Relaxed surfaces of Ge3CdZn2As2P4 (Fdd2)

Miller indices refer to the conventional cell with roughly a = 7.9 Å, b = 23.9 Å, c = 10.9 Å. A slab's termination, or an adsorbate's site, needn't be the most stable one. Unless it was free, the lattice is the bulk crystal's, which may come from another functional.

A (010) slab (4 As, 2 Cd, 6 Ge, 8 P and 4 Zn atoms), relaxed in r2SCAN with the first 8 atoms held:
24
Lattice="6.7566 0 0 -2.1156 6.4168 0 0 0 24.4298" pbc="T T F"
Zn -0.996 3.164 11.093
P 1.192 4.104 11.053
Ge 3.418 0.019 11.23
P 5.654 0.776 11.273
Ge 6.746 0.008 13.219
Cd 2.212 3.287 13.219
As 4.702 4.008 13.157
As 2.307 0.697 13.282
As 5.938 0.7 6.923
As 1.337 3.722 7.083
Cd 1.504 6.273 7.628
Ge -0.796 2.85 7.732
Ge 2.377 3.226 9.227
P 4.602 4.026 9.192
Zn -0.006 0.045 9.255
P 2.227 0.901 9.429
P 5.668 0.815 15.153
Ge -1.038 3.177 15.235
Zn 3.424 0.042 15.422
P 1.127 4.073 15.419
Ge 2.556 2.861 16.711
Zn -1.748 6.233 16.691
P 4.605 3.882 17.144
P 2.373 0.767 17.444

A (100) slab (12 As, 6 Cd, 18 Ge, 24 P and 12 Zn atoms), relaxed in r2SCAN:
72
Lattice="10.9494 0 0 -5.4747 11.9333 0 0 0 24.4074" pbc="T T F"
As 9.367 0.085 6.629
P 4.279 3.755 6.906
P -1.292 7.89 7.047
P 4.238 8.254 7.227
As -1.292 11.894 7.174
P -1.368 4.034 7.28
Cd 3.139 5.926 7.507
Zn 8.368 2.016 7.706
Ge 3.086 2.076 7.697
Ge -2.391 6.07 7.72
Ge 2.998 10.155 7.694
Zn -2.438 9.757 7.797
Cd 5.339 11.914 8.904
As 6.576 5.878 9.002
Zn 5.23 3.776 9.148
Zn -0.142 8.06 9.141
P 1.323 2.066 9.185
Ge -0.07 3.951 9.21
Ge 5.355 7.983 9.246
Ge -0.016 11.897 9.249
As 1.23 6.013 9.293
P 1.316 9.959 9.263
P 6.727 1.948 9.366
P -4.168 9.832 9.357
Cd -2.728 5.949 11.111
As 3.964 0.041 11.187
Zn 2.586 2.074 11.23
P -1.377 3.811 11.168
P 3.982 4.007 11.183
Ge 2.677 5.969 11.246
P 4.025 7.904 11.202
P -1.402 8.132 11.185
As 3.968 11.897 11.21
Ge 8.097 1.994 11.274
Zn 2.633 9.816 11.268
Ge -2.868 9.955 11.302
Zn -0.104 3.85 13.139
Ge 5.344 3.988 13.105
Ge -0.115 7.96 13.133
Ge 10.889 0.003 13.161
P 1.288 1.937 13.205
P 6.81 2.166 13.223
As 1.231 5.93 13.198
As 6.702 6.007 13.22
Zn 5.323 8.041 13.177
P 1.36 9.778 13.24
P -4.23 9.974 13.224
Cd 0.009 11.916 13.297
P -1.485 7.914 15.041
As 9.442 0.046 15.115
P 4.044 3.866 15.05
P -1.421 3.993 15.144
Ge 2.618 2.017 15.161
Ge 8.196 5.93 15.158
P 4.06 8.032 15.223
Ge 2.668 9.918 15.197
Zn 8.07 2.094 15.266
Zn -2.982 9.743 15.26
As -1.636 11.845 15.405
Cd 2.602 5.948 15.503
Zn 5.774 3.79 16.61
Ge 5.821 0.104 16.687
Ge 0.26 4.188 16.713
Zn 0.156 7.983 16.701
Ge 5.823 8.043 16.711
Cd -5.073 11.892 16.901
P 1.369 10.001 17.127
P 1.5 2.288 17.18
As 6.92 5.928 17.234
P 6.92 1.923 17.361
P -3.933 9.722 17.502
As 1.154 6.052 17.779

A (011) slab (12 As, 6 Cd, 18 Ge, 24 P and 12 Zn atoms), relaxed in r2SCAN with the first 24 atoms held:
72
Lattice="7.9192 0 0 0 13.1292 0 0 0 27.9946" pbc="T T F"
As 3.896 3.616 12.166
As 0.063 3.729 12.218
As 2.043 10.18 12.166
As 5.876 10.294 12.218
Zn 3.959 1.176 12.534
Ge 7.881 1.323 12.542
Zn 1.98 7.741 12.534
Ge 5.978 7.888 12.542
P 1.916 0.631 13.629
P 4.024 7.195 13.629
P 5.957 0.792 13.804
P 7.902 7.357 13.804
Ge 3.998 4.939 14.201
Ge 1.941 11.504 14.201
Zn 0 5.041 14.308
Zn 5.939 11.606 14.308
P 5.922 4.329 15.427
P 2.044 4.568 15.435
P 0.017 10.894 15.427
P 3.895 11.132 15.435
Cd 1.98 2.055 15.718
Cd 3.96 8.619 15.718
Ge 5.939 2.004 15.829
Ge 0 8.569 15.829
As 7.215 6.054 7.036
As 6.644 12.619 7.036
As 4.727 6.056 7.106
As 1.212 12.621 7.106
Zn 0.022 3.952 7.957
Ge 4.17 3.962 8.042
Ge 1.77 10.527 8.042
Zn 5.917 10.517 7.957
P 6.014 2.798 8.634
P 7.845 9.363 8.634
P 2.095 3.122 8.776
P 3.845 9.687 8.776
Ge 6.015 0.52 9.195
Zn 2.004 0.721 9.216
Ge 7.843 7.085 9.195
Zn 3.936 7.285 9.216
P 4.005 0.054 10.374
P 1.934 6.618 10.374
P 0.02 0.294 10.468
P 5.92 6.859 10.468
Cd 5.936 4.334 10.77
Cd 0.004 10.898 10.77
Ge 1.985 4.305 10.874
Ge 3.954 10.87 10.874
As 7.857 1.398 17.142
As 6.002 7.962 17.142
As 4.035 1.489 17.224
As 1.904 8.054 17.224
Zn 5.959 5.532 17.516
Ge 2.004 5.61 17.509
Zn 7.899 12.097 17.516
Ge 3.936 12.175 17.509
P 0.044 4.909 18.638
P 5.895 11.474 18.638
P 3.955 5.14 18.742
P 1.985 11.704 18.742
Ge 7.853 2.637 19.285
Ge 6.005 9.202 19.285
Zn 4.093 2.854 19.463
Zn 1.846 9.419 19.463
Ge 2.776 0.127 20.366
Cd 5.562 0.164 20.369
Cd 0.377 6.729 20.369
Ge 3.163 6.691 20.366
P 1.917 2.178 20.463
P 4.023 8.743 20.463
P 6.08 2.542 20.755
P 7.779 9.107 20.755

A (132) slab (24 As, 12 Cd, 36 Ge, 48 P and 24 Zn atoms), relaxed in r2SCAN with the first 48 atoms held:
144
Lattice="16.6725 0 0 5.72 15.8364 0 0 0 24.4754" pbc="T T F"
P 18.465 15.712 11.109
Cd 18.111 8.473 11.183
P 12.898 11.646 11.173
Cd 7.037 12.432 11.183
Ge 6.835 0.583 11.269
P 9.108 1.215 11.281
Zn 2.987 1.856 11.265
As 5.367 2.504 11.345
P 1.779 3.926 11.306
Ge 12.433 4.542 11.269
P 14.698 5.204 11.264
Ge 8.71 5.902 11.275
P 7.385 7.856 11.324
P 3.831 9.289 11.283
Ge 14.326 9.797 11.313
As 16.623 10.59 11.344
Ge 10.635 11.117 11.313
P 9.459 13.14 11.347
Zn 19.782 13.733 11.265
As 5.459 14.487 11.283
Ge 16.215 15.14 11.275
Zn 16.165 3.311 11.4
As 11.055 6.525 11.407
Zn 5.09 7.271 11.4
P 2.642 0.418 13.132
Cd 13.453 1.204 13.142
P 8.209 4.484 13.069
Cd 13.575 13.081 13.142
Zn 9.526 2.505 13.225
As 11.876 3.259 13.242
Ge 5.959 3.913 13.235
Ge 2.299 5.192 13.229
P 4.573 5.824 13.241
Zn 15.124 6.464 13.225
Ge 7.897 9.151 13.229
P 10.162 9.812 13.224
Ge 4.174 10.511 13.234
P 15.967 13.897 13.243
P 15.876 1.912 13.306
As 17.504 7.112 13.305
P 13.915 8.535 13.266
P 19.522 12.465 13.283
Ge 9.79 14.405 13.272
As 12.087 15.198 13.304
Ge 6.099 15.725 13.273
Zn 11.629 7.92 13.36
As 6.519 11.133 13.366
Zn 17.227 11.879 13.36
P 10.829 6.474 6.885
P 5.241 2.327 7
As 8.877 1.758 7.068
As 14.541 5.702 7.06
P 12.873 11.92 7.141
P 13.071 0.241 7.152
As 3.652 9.324 7.222
As 9.223 13.319 7.198
P 2.013 3.977 7.327
P 7.302 7.842 7.262
P 16.646 10.683 7.256
P 5.587 14.521 7.411
Cd 16.108 3.703 7.518
Cd 16.345 15.684 7.581
Ge 6.859 0.913 7.812
Zn 12.355 4.894 7.753
Ge 8.846 6.181 7.797
Zn 17.95 8.845 7.813
Zn 14.426 10.255 7.84
Ge 10.788 11.604 7.807
Ge 3.169 2.105 7.894
Ge 5.118 7.542 7.88
Zn 19.936 14.184 7.876
Ge 6.999 12.813 7.955
Cd 5.942 3.778 9.088
Cd 11.53 7.736 9.075
Ge 13.26 1.219 9.212
P 17.418 7.037 9.189
P 6.336 11.027 9.158
Ge 17.053 11.768 9.225
Zn 13.312 13.025 9.241
Ge 2.127 5.184 9.334
Ge 15.126 6.473 9.259
Zn 7.695 9.112 9.297
As 10.017 9.894 9.299
Ge 4.035 10.565 9.304
P 19.331 12.446 9.332
As 15.655 13.783 9.293
Ge 5.969 15.819 9.319
P 2.557 0.504 9.381
As 15.583 1.975 9.402
Zn 9.652 2.543 9.36
P 11.932 3.206 9.361
P 8.35 4.584 9.369
As 4.472 5.898 9.425
P 13.948 8.509 9.385
Zn 9.786 14.504 9.398
P 12.065 15.121 9.374
P 14.808 5.063 15.128
P 3.673 9.122 15.074
P 9.235 1.198 15.176
P 5.639 2.66 15.194
Ge 12.563 4.516 15.221
P 11.229 6.472 15.214
Zn 4.942 7.122 15.2
As 7.341 7.854 15.214
Ge 14.509 9.744 15.216
P 16.734 10.433 15.212
Zn 10.561 11.091 15.208
As 12.951 11.62 15.244
P 9.326 13.125 15.181
P 5.606 14.423 15.215
Ge 16.351 15.126 15.201
Zn 6.943 0.704 15.317
Cd 3.203 1.689 15.317
Ge 16.181 3.143 15.295
As 1.844 3.935 15.289
Cd 8.816 5.691 15.271
Ge 18.097 8.477 15.298
Ge 20.012 13.669 15.311
As 18.676 15.712 15.338
Zn 7.016 12.512 15.397
Ge 13.585 13.459 16.545
Ge 9.864 2.799 16.665
Ge 6.15 4.285 16.73
Ge 11.718 8.133 16.659
Ge 8.067 9.589 16.712
Zn 17.314 12.13 16.708
Ge 9.922 14.743 16.727
Zn 0.493 0.263 16.775
Zn 13.641 1.664 16.81
Zn 2.642 5.744 16.772
Cd 15.642 6.713 16.861
Cd 4.458 10.767 16.887
P 15.751 13.901 17.102
P 12.019 3.372 17.196
P 12.157 15.113 17.216
P 15.85 2.124 17.314
P 10.277 9.798 17.279
P 4.916 6.012 17.355
P 17.963 7.529 17.38
As 13.921 8.701 17.366
P 6.892 11.284 17.479
As 19.532 12.729 17.466
As 8.386 4.385 17.647
As 2.79 0.456 17.694

A (113) slab (16 As, 8 Cd, 24 Ge, 32 P and 16 Zn atoms), relaxed in r2SCAN with the first 36 atoms held:
96
Lattice="12.573 0 0 3.741 12.5333 0 0 0 27.2276" pbc="T T F"
Ge 10.033 9.267 11.243
Zn 9.932 2.532 11.53
As 6.949 5.844 11.462
Cd 13.82 8.105 11.634
P 10.816 11.443 11.605
P 10.732 4.76 11.909
Ge 1.277 1.376 12.031
As 14.523 10.528 12.23
Ge 5.034 7.079 12.305
Cd 5.04 0.148 12.454
P 1.841 3.628 12.459
P 5.681 9.307 12.744
Zn 8.928 5.904 12.936
As 5.624 2.607 13.034
Ge 12.543 11.589 13.158
P 9.386 8.234 13.265
Ge 12.573 4.777 13.384
P 9.25 1.332 13.471
Zn 3.888 10.48 13.756
As 13.117 7.075 13.907
P 0.829 0.215 14.014
Zn 3.645 3.728 13.992
P 4.251 6.018 14.239
Ge 7.534 9.354 14.205
Ge 7.539 2.505 14.526
As 8.196 11.616 14.745
Zn 11.179 8.304 14.813
Cd 11.326 1.344 14.917
P 8.322 4.681 14.888
P 11.979 10.532 15.192
Ge 2.524 7.148 15.315
As 12.029 3.767 15.513
Ge 2.54 0.318 15.588
Cd 6.287 5.92 15.738
P 3.088 9.4 15.742
P 3.187 2.546 16.027
P 2.304 1.18 7.173
P 5.512 7.075 7.405
As 14.144 7.262 7.513
As 5.815 0.272 7.883
Zn 5.086 11.833 7.942
Zn 5.506 4.9 8.035
Ge 9.879 10.468 8.013
P 9.6 5.669 8.239
Ge 8.027 4.066 8.303
Cd 13.222 2.581 8.442
P 13.35 11.479 8.446
Zn 12.922 9.177 8.541
Ge 3.732 7.818 8.661
As 13.412 5.228 8.812
Ge 3.831 1.192 8.948
Cd 7.499 7.089 9.042
P 4.238 10.172 9.241
Zn 7.771 0.005 9.499
P 4.391 3.463 9.515
As 8.224 9.539 9.659
Ge 11.28 5.815 9.863
P 8.124 2.425 10.02
Ge 14.988 11.511 10.025
P 11.712 8.072 10.238
As 11.9 1.356 10.505
Zn 2.611 4.731 10.48
Zn 6.144 10.442 10.679
P 3.315 6.948 10.806
Ge 6.276 3.54 10.947
P 3.011 0.211 10.972
As 6.787 8.409 16.223
Zn 10.168 11.658 16.183
Ge 10.037 4.854 16.416
P 6.947 1.437 16.505
Ge 13.776 10.452 16.709
P 10.453 7.138 16.816
Zn 1.451 3.795 17.038
As 10.463 0.295 17.24
Zn 4.878 9.498 17.301
P 2.131 6.078 17.41
Ge 5.05 2.344 17.494
P 5.397 11.848 17.6
Ge 8.596 8.233 17.766
As 5.761 4.589 18.044
P 9.286 10.442 18.119
Ge 12.543 0.759 18.207
Zn 8.602 1.656 18.189
Cd 12.522 7.255 18.323
Ge 4.234 6.311 18.356
P 9.511 3.867 18.525
Cd 7.522 12.105 18.908
Zn 7.815 5.396 19.043
As 13.242 9.709 19.02
P 13.22 2.738 19.104
Ge 11.203 10.999 19.135
Ge 11.697 4.467 19.24
P 5.227 8.108 19.307
P 7.376 7.573 19.697
As 5.226 1.472 19.854
P 7.384 0.579 19.964
